Relaxed structures from a DFT study of Sb on As's site at the intrinsic stacking fault on (111) in GaAs (F-43m)

They can include metastable forms, forms that only their symmetry keeps from distorting, and reference structures, such as a clean host or a free molecule. Many lattices were held, and may come from another functional. Learned potentials proposed many of the starting structures, and made any amorphous part.

A periodic cell with the fault and a point defect at one site (95 As, 96 Ga and 1 Sb atoms), relaxed in r2SCAN:
192
Lattice="12.0318 -6.9465 0 0 13.8931 0 0 0 26.2312" pbc="T T T"
Ga 4.118 -0.061 0.027
Ga 2.006 3.597 0.027
Ga 11.925 6.885 0.027
As 6.021 -3.474 2.442
As 10.026 -3.473 2.441
As 8.026 -0.003 2.442
As 6.017 3.474 2.441
As 10.022 3.472 2.442
As 8.017 6.943 2.442
As 0.002 6.952 2.442
As 4.01 6.952 2.442
As 2.005 10.419 2.441
As 4.032 -0.012 2.471
As 2.006 3.498 2.471
As 12.011 6.935 2.471
Ga 12.029 -4.629 3.258
Ga 6.032 -1.166 3.283
Ga 10.031 -1.156 3.26
Ga 4.014 2.318 3.259
Ga 8.021 2.312 3.26
Ga 12.029 2.318 3.26
Ga 2.006 5.807 3.283
Ga 6.013 5.79 3.26
Ga 10.012 5.781 3.283
Ga 4.014 9.265 3.26
Ga 8.022 9.258 3.26
Ga 2.005 12.732 3.258
As 8.023 -4.632 5.716
As 2.005 -1.158 5.715
As 6.025 -1.163 5.732
As 10.029 -1.158 5.716
As 0 2.316 5.715
As 4.011 2.316 5.715
As 8.02 2.314 5.716
As 2.006 5.799 5.732
As 6.014 5.789 5.716
As 10.017 5.784 5.732
As 0 9.264 5.716
As 4.012 9.264 5.716
Ga 10.027 -5.789 6.535
Ga 4.011 -2.315 6.535
Ga 8.029 -2.319 6.541
Ga 2.006 1.158 6.531
Ga 6.016 1.158 6.536
Ga 10.027 1.158 6.533
Ga 0.001 4.632 6.535
Ga 4.011 4.631 6.536
Ga 8.014 4.627 6.542
Ga 2.006 8.113 6.542
Ga 6.016 8.105 6.533
Ga 0 11.578 6.535
As 10.026 -5.788 8.989
As 4.011 -2.315 8.989
As 8.025 -2.317 8.993
As 2.005 1.158 8.985
As 6.016 1.159 8.989
As 10.027 1.158 8.986
As 0 4.632 8.988
As 4.011 4.631 8.989
As 8.018 4.629 8.993
As 2.006 8.109 8.993
As 6.016 8.105 8.986
As 0 11.578 8.989
Ga 6.016 -3.473 9.809
Ga 10.029 -3.474 9.815
Ga 0.001 0.001 9.809
Ga 4.011 0.001 9.81
Ga 8.022 0.001 9.81
Ga 2.006 3.474 9.81
Ga 6.014 3.472 9.816
Ga 10.027 3.473 9.81
Ga 0 6.948 9.809
Ga 4.011 6.947 9.81
Ga 8.021 6.947 9.81
Ga 2.006 10.423 9.815
As 6.015 -3.474 12.275
As 10.027 -3.473 12.279
As 0 0.001 12.275
As 4.01 0 12.276
As 8.022 0.001 12.276
As 2.005 3.474 12.276
As 6.015 3.474 12.28
As 10.027 3.473 12.276
As -0.001 6.947 12.275
As 4.011 6.947 12.276
As 8.02 6.948 12.276
As 2.005 10.421 12.279
Ga 10.026 -5.789 13.101
Ga 4.011 -2.315 13.101
Ga 8.019 -2.314 13.099
Ga 2.004 1.158 13.101
Ga 6.015 1.157 13.101
Ga 10.026 1.158 13.103
Ga 0 4.632 13.101
Ga 4.009 4.632 13.102
Ga 8.022 4.632 13.099
Ga 12.03 4.632 13.101
Ga 2.004 8.103 13.099
Ga 6.015 8.105 13.103
As 10.026 -5.788 15.566
As 4.011 -2.315 15.566
As 8.016 -2.312 15.564
As 2.005 1.159 15.567
As 6.017 1.159 15.566
As 10.027 1.159 15.569
As -0.001 4.632 15.566
As 4.011 4.632 15.567
As 8.026 4.635 15.564
As 2.005 8.1 15.564
As 6.016 8.105 15.569
As 0 11.578 15.566
Ga 6.015 -3.472 16.388
Ga 10.021 -3.469 16.378
Ga 0 0.001 16.386
Ga 4.012 0.001 16.385
Ga 8.021 0.002 16.388
Ga 2.005 3.475 16.385
Ga 6.021 3.477 16.378
Ga 10.028 3.475 16.388
Ga 0 6.947 16.388
Ga 4.011 6.947 16.388
Ga 8.022 6.949 16.388
Ga 2.006 10.415 16.378
As 6.014 -3.473 18.843
As 10.016 -3.467 18.828
As 0 0 18.838
As 4.011 0 18.837
As 8.02 0.002 18.842
As 2.005 3.474 18.837
As 6.026 3.48 18.828
As 10.028 3.474 18.842
As -0.001 6.946 18.842
As 4.011 6.946 18.842
As 8.022 6.948 18.842
As 2.005 10.408 18.828
Ga 12.018 -4.622 19.637
Ga 4.024 2.324 19.637
Ga 2.005 12.72 19.636
Ga 8.02 -4.629 19.659
Ga 6.015 -1.157 19.659
Ga 10.025 -1.156 19.659
Ga 8.023 2.317 19.659
Ga 2.005 5.789 19.659
Ga 6.017 5.79 19.659
Ga 10.028 5.79 19.659
Ga 0 9.261 19.659
Ga 4.011 9.261 19.659
As 8.022 -4.631 22.116
As 12.013 -4.619 22.085
As 6.019 -1.159 22.116
As 10.027 -1.157 22.116
As 4.031 2.327 22.084
As 8.021 2.316 22.116
As 2.005 5.792 22.116
As 6.016 5.789 22.116
As 10.024 5.788 22.116
As 0 9.263 22.116
As 4.01 9.263 22.116
As 2.006 12.714 22.084
Ga 2.007 1.159 22.803
Ga 4.015 -2.314 22.934
Ga 8.024 -2.316 22.938
Ga 6.018 1.155 22.935
Ga 10.027 1.158 22.933
Ga 0.003 4.635 22.935
Ga 4.008 4.634 22.935
Ga 8.019 4.63 22.938
Ga 12.028 4.633 22.935
Ga 2.005 8.108 22.938
Ga 6.016 8.105 22.933
Ga 10.026 8.101 22.935
As 8.027 -2.319 25.394
As 12.016 -2.282 25.394
Sb 2.005 1.158 25.393
As 6.053 1.155 25.395
As 10.027 1.158 25.39
As 8.016 4.628 25.395
As 12.011 4.6 25.394
As 4.027 4.664 25.395
As 2.005 8.111 25.394
As 6.016 8.105 25.39
As 9.989 8.102 25.395
As 4.031 11.547 25.394
Ga 10.03 -3.474 26.217
Ga 8.043 -0.007 26.215
Ga 12.027 0.022 26.215
Ga 6.014 3.472 26.218
Ga 10.01 3.458 26.215
Ga 8 6.941 26.215
Ga 4.016 6.969 26.215
Ga 2.006 10.423 26.217
Ga 6.032 10.406 26.215
